Relaxed structures: Fm-3m CaSe(100) on Pnma Sb2Se3(100)

8 cells of CaSe(100) on 3 of Sb2Se3(100), with [010] along [001]; the film is strained by +1.1% and −1.7% in the plane and +0.3% along its normal. The learned potential PET-MAD placed the film on the substrate, for up to three pairs of terminations. DFT then relaxed up to 6 Å on each side of the interface, with the rest of the substrate held and the rest of the film rigid, and the same atoms of each slab alone.

The interface (56 Ca, 48 Sb and 128 Se atoms), relaxed in r2SCAN+rVV10:
232
Lattice="0 11.6356 0 -11.9745 0 0 0 0 57.6" pbc="T T F"
Se -10.981 2.22 6.928
Se -6.989 2.22 6.928
Se -2.998 2.22 6.928
Se -8.986 5.281 7.746
Se -4.995 5.281 7.746
Se -1.004 5.281 7.746
Sb -8.989 0.526 7.801
Sb -4.997 0.526 7.801
Sb -1.006 0.526 7.801
Se -10.977 10.084 8.925
Se -6.986 10.084 8.925
Se -2.994 10.084 8.925
Sb -10.982 4.043 8.99
Sb -6.991 4.043 8.99
Sb -2.999 4.043 8.99
Sb -8.986 7.879 9.907
Sb -4.995 7.879 9.907
Sb -1.004 7.879 9.907
Se -8.983 1.492 10.179
Se -4.991 1.492 10.179
Se -1 1.492 10.179
Se -10.981 6.416 11.01
Se -6.989 6.416 11.01
Se -2.998 6.416 11.01
Sb -10.982 11.212 11.253
Sb -6.99 11.212 11.253
Sb -2.999 11.212 11.253
Se -8.981 9.385 12.078
Se -4.989 9.385 12.078
Se -0.998 9.385 12.078
Se -10.977 3.567 13.033
Se -6.985 3.567 13.033
Se -2.994 3.567 13.033
Sb -8.981 5.378 13.812
Sb -4.989 5.378 13.812
Sb -0.998 5.378 13.812
Se -8.981 0.633 14.024
Se -4.989 0.633 14.024
Se -0.998 0.633 14.024
Se -10.977 7.304 14.913
Se -6.985 7.304 14.913
Se -2.994 7.304 14.913
Sb -10.977 1.996 15.194
Sb -6.985 1.996 15.194
Sb -2.994 1.996 15.194
Sb -8.981 9.64 15.913
Sb -4.989 9.64 15.913
Sb -0.998 9.64 15.913
Se -8.981 4.331 16.194
Se -4.989 4.331 16.194
Se -0.998 4.331 16.194
Se -10.977 11.002 17.083
Se -6.985 11.002 17.083
Se -2.994 11.002 17.083
Sb -10.977 6.258 17.295
Sb -6.985 6.258 17.295
Sb -2.994 6.258 17.295
Se -8.981 8.068 18.075
Se -4.989 8.068 18.075
Se -0.998 8.068 18.075
Se -10.977 2.251 19.029
Se -6.985 2.251 19.029
Se -2.994 2.251 19.029
Sb -8.981 0.44 19.808
Sb -4.989 0.44 19.808
Sb -0.998 0.44 19.808
Se -8.981 5.184 20.02
Se -4.989 5.184 20.02
Se -0.998 5.184 20.02
Se -10.977 10.149 20.91
Se -6.985 10.149 20.91
Se -2.994 10.149 20.91
Sb -10.977 3.822 21.19
Sb -6.985 3.822 21.19
Sb -2.994 3.822 21.19
Sb -8.981 7.814 21.91
Sb -4.989 7.814 21.91
Sb -0.998 7.814 21.91
Se -8.981 1.487 22.19
Se -4.989 1.487 22.19
Se -0.998 1.487 22.19
Se -10.977 6.451 23.08
Se -6.985 6.451 23.08
Se -2.994 6.451 23.08
Sb -10.977 11.196 23.292
Sb -6.985 11.196 23.292
Sb -2.994 11.196 23.292
Se -8.981 9.385 24.071
Se -4.989 9.385 24.071
Se -0.998 9.385 24.071
Se -10.964 3.57 25.022
Se -6.999 3.571 25.028
Se -2.995 3.562 24.961
Sb -5.003 5.391 25.78
Sb -0.986 5.386 25.776
Sb -8.982 5.473 25.87
Se -5.019 0.648 26.017
Se -0.972 0.651 26.011
Se -8.98 0.615 26.12
Se -10.999 7.272 26.904
Se -6.968 7.268 26.907
Se -2.993 7.321 26.869
Sb -2.994 2.026 27.124
Sb -11.005 2.086 27.188
Sb -6.959 2.087 27.191
Sb -5.007 9.82 27.965
Sb -0.983 9.822 27.959
Sb -8.981 9.955 27.968
Se -8.985 4.293 28.181
Se -4.936 4.299 28.155
Se -1.05 4.298 28.154
Sb -2.994 6.215 29.177
Se -2.995 11.107 29.17
Sb -10.995 6.309 29.324
Sb -6.971 6.308 29.331
Se -10.973 11.062 29.301
Se -6.991 11.057 29.309
Se -5.012 8.104 30.023
Se -0.98 8.112 30.017
Se -8.982 7.935 30.068
Se -9.021 3.791 32.711
Se -3.035 3.783 32.694
Se -6.016 0.857 32.774
Se -0.052 0.855 32.772
Ca -6.027 9.577 32.826
Ca -0.041 9.575 32.828
Ca -3.034 0.833 32.855
Ca -9.022 0.874 32.907
Ca -6.033 3.73 32.916
Ca -0.036 3.73 32.916
Se -6.057 6.612 32.867
Se -0.011 6.61 32.868
Ca -3.035 6.694 32.945
Se -3.033 9.578 32.899
Ca -9.021 6.725 32.95
Se -9.022 9.657 32.959
Ca -6.024 0.837 35.769
Ca -0.045 0.837 35.768
Se -9.022 0.882 35.814
Se -3.034 0.865 35.79
Ca -9.022 3.77 35.767
Se -6.026 3.753 35.807
Ca -3.035 3.755 35.761
Se -0.043 3.752 35.807
Se -9.021 6.67 35.837
Ca -6.034 6.671 35.814
Se -3.035 6.656 35.821
Ca -0.035 6.67 35.814
Ca -9.022 9.598 35.825
Se -6.025 9.572 35.798
Ca -3.034 9.585 35.8
Se -0.044 9.572 35.8
Ca -9.022 0.852 38.758
Se -6.028 0.852 38.758
Ca -3.035 0.852 38.758
Se -0.041 0.852 38.758
Se -9.022 3.761 38.758
Ca -6.028 3.761 38.758
Se -3.035 3.761 38.758
Ca -0.041 3.761 38.758
Ca -9.022 6.67 38.758
Se -6.028 6.67 38.758
Ca -3.035 6.67 38.758
Se -0.041 6.67 38.758
Se -9.022 9.579 38.758
Ca -6.028 9.579 38.758
Se -3.035 9.579 38.758
Ca -0.041 9.579 38.758
Se -9.022 0.852 41.729
Ca -6.028 0.852 41.729
Se -3.035 0.852 41.729
Ca -0.041 0.852 41.729
Ca -9.022 3.761 41.729
Se -6.028 3.761 41.729
Ca -3.035 3.761 41.729
Se -0.041 3.761 41.729
Se -9.022 6.67 41.729
Ca -6.028 6.67 41.729
Se -3.035 6.67 41.729
Ca -0.041 6.67 41.729
Ca -9.022 9.579 41.729
Se -6.028 9.579 41.729
Ca -3.035 9.579 41.729
Se -0.041 9.579 41.729
Ca -9.022 0.852 44.699
Se -6.028 0.852 44.699
Ca -3.035 0.852 44.699
Se -0.041 0.852 44.699
Se -9.022 3.761 44.699
Ca -6.028 3.761 44.699
Se -3.035 3.761 44.699
Ca -0.041 3.761 44.699
Ca -9.022 6.67 44.699
Se -6.028 6.67 44.699
Ca -3.035 6.67 44.699
Se -0.041 6.67 44.699
Se -9.022 9.579 44.699
Ca -6.028 9.579 44.699
Se -3.035 9.579 44.699
Ca -0.041 9.579 44.699
Se -9.021 0.854 47.639
Se -3.034 0.854 47.639
Se -6.028 3.763 47.639
Se -0.04 3.763 47.639
Se -9.021 6.672 47.639
Se -3.034 6.672 47.639
Se -6.028 9.581 47.639
Se -0.04 9.581 47.639
Ca -6.024 0.853 47.68
Ca -0.037 0.853 47.68
Ca -9.018 3.762 47.68
Ca -3.03 3.762 47.68
Ca -6.024 6.671 47.68
Ca -0.037 6.671 47.68
Ca -9.018 9.58 47.68
Ca -3.03 9.58 47.68
Ca -9.018 0.855 50.535
Ca -3.031 0.855 50.535
Ca -6.025 3.764 50.535
Ca -0.037 3.764 50.535
Ca -9.018 6.673 50.535
Ca -3.031 6.673 50.535
Ca -6.025 9.581 50.535
Ca -0.037 9.581 50.535
Se -6.025 0.856 50.65
Se -0.038 0.856 50.65
Se -9.019 3.764 50.65
Se -3.032 3.764 50.65
Se -6.025 6.673 50.65
Se -0.038 6.673 50.65
Se -9.019 9.582 50.65
Se -3.032 9.582 50.65

The strained slab of Fm-3m CaSe(100) alone (56 Ca and 56 Se atoms), relaxed in r2SCAN+rVV10:
112
Lattice="0 11.6356 0 -11.9745 0 0 0 0 32" pbc="T T F"
Se -6.029 0.844 7.079
Se -0.042 0.844 7.079
Se -9.023 3.754 7.078
Se -3.035 3.754 7.079
Se -6.029 6.662 7.08
Se -0.042 6.663 7.08
Se -9.023 9.572 7.082
Se -3.035 9.571 7.08
Ca -9.022 0.844 7.194
Ca -3.034 0.844 7.195
Ca -6.029 3.753 7.194
Ca -0.041 3.753 7.194
Ca -9.021 6.662 7.194
Ca -3.033 6.662 7.196
Ca -6.028 9.57 7.194
Ca -0.041 9.571 7.194
Ca -6.03 0.843 10.048
Ca -0.043 0.843 10.048
Ca -9.022 3.751 10.049
Ca -3.035 3.751 10.048
Ca -6.03 6.66 10.048
Ca -0.041 6.66 10.048
Ca -9.023 9.569 10.048
Ca -3.035 9.569 10.048
Se -9.024 0.844 10.09
Se -3.036 0.844 10.09
Se -6.03 3.752 10.09
Se -0.043 3.752 10.09
Se -9.024 6.662 10.089
Se -3.037 6.661 10.09
Se -6.03 9.57 10.09
Se -0.043 9.57 10.09
Ca -9.024 0.842 13.03
Se -6.031 0.842 13.03
Ca -3.037 0.842 13.03
Se -0.044 0.842 13.03
Se -9.024 3.751 13.03
Ca -6.031 3.751 13.03
Se -3.037 3.751 13.03
Ca -0.044 3.751 13.03
Ca -9.024 6.66 13.03
Se -6.031 6.66 13.03
Ca -3.037 6.66 13.03
Se -0.044 6.66 13.03
Se -9.024 9.569 13.03
Ca -6.031 9.569 13.03
Se -3.037 9.569 13.03
Ca -0.044 9.569 13.03
Se -9.024 0.842 16
Ca -6.031 0.842 16
Se -3.037 0.842 16
Ca -0.044 0.842 16
Ca -9.024 3.751 16
Se -6.031 3.751 16
Ca -3.037 3.751 16
Se -0.044 3.751 16
Se -9.024 6.66 16
Ca -6.031 6.66 16
Se -3.037 6.66 16
Ca -0.044 6.66 16
Ca -9.024 9.569 16
Se -6.031 9.569 16
Ca -3.037 9.569 16
Se -0.044 9.569 16
Ca -9.024 0.842 18.971
Se -6.031 0.842 18.971
Ca -3.037 0.842 18.971
Se -0.044 0.842 18.971
Se -9.024 3.751 18.971
Ca -6.031 3.751 18.971
Se -3.037 3.751 18.971
Ca -0.044 3.751 18.971
Ca -9.024 6.66 18.971
Se -6.031 6.66 18.971
Ca -3.037 6.66 18.971
Se -0.044 6.66 18.971
Se -9.024 9.569 18.971
Ca -6.031 9.569 18.971
Se -3.037 9.569 18.971
Ca -0.044 9.569 18.971
Se -9.024 0.844 21.911
Se -3.037 0.844 21.911
Se -6.03 3.753 21.911
Se -0.043 3.753 21.911
Se -9.024 6.662 21.911
Se -3.037 6.662 21.911
Se -6.03 9.571 21.911
Se -0.043 9.571 21.911
Ca -6.027 0.843 21.952
Ca -0.04 0.843 21.952
Ca -9.02 3.752 21.952
Ca -3.033 3.752 21.952
Ca -6.027 6.661 21.952
Ca -0.04 6.661 21.952
Ca -9.02 9.57 21.952
Ca -3.033 9.57 21.952
Ca -9.021 0.844 24.807
Ca -3.034 0.844 24.807
Ca -6.027 3.753 24.807
Ca -0.04 3.753 24.807
Ca -9.021 6.662 24.807
Ca -3.034 6.662 24.807
Ca -6.027 9.571 24.807
Ca -0.04 9.571 24.807
Se -6.028 0.845 24.922
Se -0.041 0.845 24.922
Se -9.022 3.754 24.922
Se -3.034 3.754 24.922
Se -6.028 6.663 24.922
Se -0.041 6.663 24.922
Se -9.022 9.572 24.922
Se -3.034 9.572 24.922
